Relaxed point defects in Ca2Mg12Pt7 (P-6)

Each is one defect in a periodic cell, named by the atoms that it adds and removes. Nearby atoms may have rearranged, and its site needn't be the most stable one. Unless it was free, the lattice is the bulk crystal's, which may come from another functional.

One Mg vacancy (Ca6Mg35Pt21), relaxed in r2SCAN:
62
Lattice="-10.7346 0 0 5.3673 -9.2964 0 0 0 12.2678" pbc="T T T"
Mg 2.1 -7.671 0.003
Mg -2.323 -7.293 0.01
Pt 0.01 -6.114 0.045
Pt -7.812 -3.594 0.008
Mg -2.638 -2.654 0.002
Ca -0.004 0.001 0.038
Mg 0.311 -3.488 0.159
Mg -7.236 -1.007 0.169
Pt -2.983 -8.805 2.045
Mg -0.23 -8.192 2.045
Pt 3.787 -7.394 2.045
Mg -4.398 -6.563 2.045
Mg 1.937 -5.305 2.045
Mg -1.68 -4.959 2.045
Ca -5.384 -3.155 2.045
Pt -0.989 -2.236 2.045
Mg -2.914 -0.482 2.045
Mg 0.311 -3.488 3.931
Mg -7.236 -1.007 3.92
Pt 0.01 -6.114 4.044
Mg 2.1 -7.671 4.086
Mg -2.323 -7.293 4.079
Mg -6.353 -5.739 4.117
Pt -3.742 -5.04 4.111
Pt -7.812 -3.594 4.082
Mg -2.638 -2.654 4.087
Pt -4.571 -0.715 4.093
Ca -0.004 0.001 4.051
Pt -2.901 -8.909 6.097
Mg -0.204 -8.237 6.108
Pt 3.781 -7.404 6.138
Mg -4.381 -6.63 6.145
Mg 1.858 -5.329 6.103
Mg -1.616 -4.998 6.095
Ca -5.404 -3.096 6.106
Pt -0.841 -2.33 6.089
Mg -8.859 -2.21 6.111
Mg -2.828 -0.519 6.12
Mg 2.116 -7.679 8.179
Mg -2.335 -7.324 8.179
Pt -0.003 -6.183 8.179
Mg -6.364 -5.708 8.179
Pt -3.727 -5.055 8.179
Mg 0.219 -3.593 8.179
Pt -7.864 -3.542 8.179
Mg -2.599 -2.668 8.179
Mg -7.126 -0.937 8.179
Pt -4.498 -0.731 8.179
Ca 0.008 -0.028 8.179
Mg -0.204 -8.237 10.249
Pt 3.781 -7.404 10.219
Mg -4.381 -6.63 10.213
Mg -8.859 -2.21 10.246
Mg -2.828 -0.519 10.237
Pt -2.901 -8.909 10.26
Mg 1.858 -5.329 10.254
Mg -1.616 -4.998 10.262
Ca -5.404 -3.096 10.251
Pt -0.841 -2.33 10.268
Mg -6.353 -5.739 12.241
Pt -3.742 -5.04 12.246
Pt -4.571 -0.715 12.264
